Relaxed surfaces of MgScCa2SiAlO8 (P21/m)

Miller indices refer to the conventional cell with roughly a = 4.9 Å, b = 6.5 Å, c = 11.2 Å, beta = 90.3°. A slab's termination, or an adsorbate's site, needn't be the most stable one. Unless it was free, the lattice is the bulk crystal's, which may come from another functional.

A (001) slab (2 Al, 4 Ca, 2 Mg, 16 O, 2 Sc and 2 Si atoms), relaxed in r2SCAN with the first 11 atoms held:
28
Lattice="4.9316 0 0 0 6.4108 0 0 0 25.5573" pbc="T T F"
Si 1.877 1.603 10.848
O 3.503 1.603 10.792
O 1.198 0.29 11.571
O 1.198 2.915 11.571
Ca 2.249 4.808 12.395
Ca 4.651 1.603 12.975
O 3.581 3.411 13.862
O 3.581 6.205 13.862
O 1.172 4.808 14.621
Al 4.377 4.808 14.573
O 1.062 1.603 14.875
Ca 2.606 1.603 7.852
O 3.486 3.471 8.346
O 3.486 6.145 8.346
Si 2.851 4.808 9.053
O 1.245 4.808 9.219
O 1.081 1.603 9.371
Mg 4.887 3.291 9.927
Mg 4.887 6.326 9.927
O 3.651 4.808 10.52
Sc 2.289 0.04 15.497
Sc 2.289 3.166 15.497
O 3.479 4.808 16.152
O 3.425 1.603 16.293
Al 0.209 1.603 16.494
O 0.94 0.142 17.138
O 0.94 3.064 17.138
Ca 4.865 4.808 17.781

A (10-2) slab (6 Al, 12 Ca, 6 Mg, 48 O, 6 Sc and 6 Si atoms), relaxed in r2SCAN:
84
Lattice="6.4108 0 0 0 14.7808 0 0 0 26.2939" pbc="T T F"
O 0.059 2.191 7.62
O 2.839 2.316 7.559
Ca 4.779 3.58 7.777
O 3.417 5.506 7.797
O 6.152 5.477 7.827
Al 4.793 6.443 7.912
Mg 3.49 0.636 8.104
Si 1.423 2.049 8.417
O 4.816 8.044 8.56
O 1.746 0.466 8.896
Ca 1.588 5.469 8.992
O 1.615 7.838 9.052
O 4.739 0.081 9.414
Sc 0.09 8.982 9.423
Sc 3.139 8.984 9.426
O 1.618 10.441 9.605
O 1.502 3.02 9.783
O 4.826 10.382 9.878
Ca 4.881 12.641 9.891
O 4.751 2.798 10.044
Si 4.802 1.234 10.566
Al 1.647 11.594 10.904
O 0.269 12.674 11.099
O 3.03 12.669 11.075
Ca 1.61 14.703 11.067
Mg 3.092 3.232 11.168
Mg 6.405 3.286 11.237
O 2.928 5.336 11.156
O 0.281 5.382 11.195
O 3.46 8.61 11.386
O 6.184 8.603 11.38
O 6.129 1.163 11.51
Al 4.826 9.72 11.541
O 3.485 1.176 11.551
Ca 4.8 6.564 11.579
Si 1.616 5.266 12.143
O 1.596 3.647 12.541
O 1.649 10.973 12.605
Ca 1.611 8.594 12.78
O 4.846 10.884 12.825
O 4.864 3.477 12.882
Sc 3.252 12.277 13.136
Sc 0.046 12.253 13.158
O 1.659 6.273 13.412
Ca 4.817 1.155 13.514
O 1.641 13.646 13.469
O 4.855 13.557 13.689
O 4.801 6.102 13.753
Si 4.821 4.484 14.151
Ca 1.595 3.185 14.715
O 0.28 8.573 14.743
Al 1.621 0.029 14.752
O 2.923 8.586 14.784
O 0.254 1.139 14.908
O 2.979 1.146 14.914
O 3.486 4.367 15.099
O 6.134 4.414 15.138
Mg 3.2 6.463 15.057
Mg 6.297 6.517 15.126
Ca 4.815 9.826 15.227
O 3.474 11.856 15.195
O 6.236 11.86 15.219
Al 4.852 12.936 15.39
Si 1.597 8.515 15.728
O 1.546 6.951 16.25
Ca 1.676 11.889 16.403
O 1.62 14.148 16.416
O 4.708 6.729 16.511
O 4.824 14.089 16.689
Sc 3.295 0.768 16.871
Sc 6.344 0.765 16.868
O 1.533 9.668 16.88
O 4.821 1.912 17.242
Ca 4.793 4.28 17.302
O 4.952 9.284 17.398
O 1.61 1.705 17.734
Si 4.628 7.7 17.877
Mg 0.285 9.114 18.19
Al 1.588 3.306 18.382
O 0.212 4.244 18.497
O 2.947 4.272 18.467
Ca 1.573 6.17 18.517
O 6.044 7.433 18.735
O 3.265 7.558 18.674

A (010) slab (8 Al, 16 Ca, 8 Mg, 64 O, 8 Sc and 8 Si atoms), relaxed in r2SCAN:
112
Lattice="9.8632 0 0 -4.8083 11.1178 0 0 0 27.8415" pbc="T T F"
Sc 7.293 5.28 7.615
O 6.155 3.812 7.698
O -3.704 9.764 7.862
Mg 0.185 0.597 8.138
O 0.209 2.64 8.192
O 2.293 9.03 8.194
O 1.035 5.846 8.946
O 6.102 6.152 8.869
O 6.121 0.526 9.021
O -1.434 4.683 9.047
Ca 4.55 8.343 8.955
Al 0.282 4.226 9.053
Al 5.255 4.522 9.098
O 3.575 4.425 9.163
Ca 0.343 8.039 9.232
Si -2.849 10.023 9.237
Si 2.242 10.31 9.178
Ca 7.464 2.336 9.287
Ca 2.548 2.428 9.34
O -1.255 9.807 9.314
O 3.822 10.844 9.26
O 1.533 0.484 9.522
O 1.183 3.789 10.525
O 6.15 3.918 10.483
Sc 2.411 5.493 10.464
O -3.715 9.295 10.454
O 1.51 9.635 10.529
Mg -0.007 11.017 10.544
Sc 7.411 5.576 10.755
O 3.754 7.157 10.751
Mg 0.08 0.017 10.93
O -1.108 7.159 10.864
O 3.677 1.605 11.051
O 8.554 1.736 11.154
O 3.695 4.897 12.241
O 1.395 6.42 12.25
Al 4.556 6.467 12.171
O -1.247 4.902 12.295
O 6.295 6.419 12.274
Al -0.328 6.455 12.277
Ca -2.448 8.655 12.286
Ca 2.524 8.678 12.319
O -1.111 10.532 12.307
O 1.328 0.853 12.385
Si 2.953 0.892 12.352
O 6.258 0.949 12.429
Si 7.869 0.958 12.421
Ca 0.171 3.036 12.408
Ca 5.093 3.049 12.369
O 3.823 10.595 12.382
O 3.83 7.194 13.611
O 3.627 1.622 13.657
O 8.59 1.637 13.737
O -1.126 7.181 13.665
Mg 4.981 0.011 13.825
Sc 2.546 5.546 13.839
Sc 7.441 5.572 14.002
Mg 5.005 11.107 14.017
O 1.396 9.481 14.104
O 1.249 3.936 14.176
O 6.156 3.924 14.23
O -3.504 9.496 14.185
Ca -0.048 8.082 15.434
Si 2.117 10.16 15.42
O 3.728 10.169 15.413
O 6.164 0.523 15.46
O 1.235 0.586 15.534
Ca 7.463 2.44 15.523
O 1.371 6.216 15.547
Ca 4.894 8.068 15.473
Si -2.83 10.226 15.49
O -1.205 10.264 15.457
Ca 2.571 2.463 15.555
O -1.272 4.698 15.592
Al 0.451 4.662 15.564
O 3.692 4.699 15.568
O 6.292 6.221 15.6
Al 5.431 4.651 15.67
O 1.432 9.382 16.687
O -3.554 9.513 16.791
Mg 0.043 11.101 16.911
O 1.231 3.959 16.978
O 6.233 3.961 17.09
Sc 2.575 5.542 17.086
Mg 0.13 0.101 17.298
O 8.476 1.483 17.313
O -1.06 7.329 17.316
O 3.838 1.823 17.387
Sc -2.288 5.625 17.377
O 3.837 7.2 17.359
O -1.41 10.634 18.319
O 1.378 1.311 18.528
Ca -2.425 8.69 18.501
O 6.165 0.274 18.582
Si 2.972 1.095 18.604
Ca -0.22 3.078 18.61
Ca 2.522 8.782 18.555
Si 7.744 0.808 18.664
Al 4.732 6.596 18.744
O 6.411 6.693 18.678
O 1.558 6.435 18.794
Al -0.159 6.892 18.789
O 3.865 10.592 18.82
Ca 5.436 2.774 18.887
O -0.912 5.272 18.896
O 3.885 4.966 18.972
O 7.694 2.088 19.647
O -0.085 8.478 19.649
Mg -0.061 10.521 19.703
O 3.828 1.354 19.98
O 3.832 7.306 20.143
Sc 2.693 5.837 20.226

A (102) slab (6 Al, 12 Ca, 6 Mg, 48 O, 6 Sc and 6 Si atoms), relaxed in r2SCAN:
84
Lattice="6.4108 0 0 0 14.9444 0 0 0 26.0265" pbc="T T F"
O 2.5 9.224 7.589
O 4.854 13.129 7.843
Mg 3.481 14.354 7.877
O 1.574 6.236 8.043
Ca 1.712 11.271 8.037
Al 1.585 7.945 8.137
O 1.747 13.551 8.07
O 4.507 6.888 8.652
Ca 4.741 9.129 9.054
O 6.159 11.122 9.117
Si 4.887 12.153 9.102
O 3.402 3.653 9.229
O 3.561 11.195 9.239
O 6.327 3.921 9.264
Sc 3.112 5.615 9.29
Sc 6.246 6.006 9.36
O 0.453 8.172 9.435
O 2.946 0.295 9.518
Ca 1.541 2.371 9.506
Si 1.558 14.256 9.558
O 0.344 0.358 9.693
Al 4.872 3.698 10.214
O 4.9 12.832 10.622
O 4.749 5.4 10.747
O 1.618 13.105 10.736
O 1.61 5.893 10.806
Ca 4.857 0.219 10.939
Mg 0.022 11.583 11.186
Mg 3.23 11.656 11.195
Ca 1.5 8.144 11.531
O 4.852 2.58 11.564
O 4.821 10.11 11.562
O 1.597 2.896 11.689
O 1.616 10.41 11.736
Al 1.583 4.671 12.059
O 3.472 8.041 12.747
Si 4.8 9.002 12.738
O 6.099 7.993 12.791
O 3.412 0.425 12.864
O 6.183 0.432 12.889
Sc 0.012 2.521 13.036
Sc 3.217 2.536 12.99
Ca 4.777 5.95 12.957
O 2.977 4.626 13.137
Ca 1.572 14.053 13.069
O 0.207 4.633 13.162
O 2.894 12.009 13.236
Si 1.594 11 13.288
O 0.266 11.961 13.28
Al 4.788 0.387 13.968
O 4.803 2.162 14.338
O 4.821 9.592 14.29
O 1.646 2.477 14.463
O 1.616 9.892 14.465
Ca 4.706 11.858 14.496
Mg 0.024 8.347 14.831
Mg 3.227 8.419 14.84
Ca 1.652 4.838 15.088
O 4.815 14.109 15.221
O 4.823 6.897 15.291
O 1.544 14.603 15.28
O 1.695 7.171 15.405
Al 1.666 1.36 15.812
O 3.549 4.7 16.333
Ca 4.747 2.687 16.52
O 6.151 4.763 16.509
Si 4.763 5.746 16.468
O 3.659 11.83 16.592
Sc 3.041 13.996 16.667
Sc 6.318 14.388 16.736
O 3.121 1.136 16.763
O 0.196 1.405 16.798
O 0.356 8.807 16.788
Si 1.682 7.85 16.924
O 2.954 8.88 16.91
Ca 1.536 10.873 16.973
O 1.302 13.114 17.375
Al 4.791 12.057 17.889
O 4.953 6.451 17.957
Ca 4.917 8.731 17.99
O 4.78 13.766 17.984
Mg 0.275 5.648 18.15
O 1.649 6.873 18.184
O 5.705 10.778 18.438
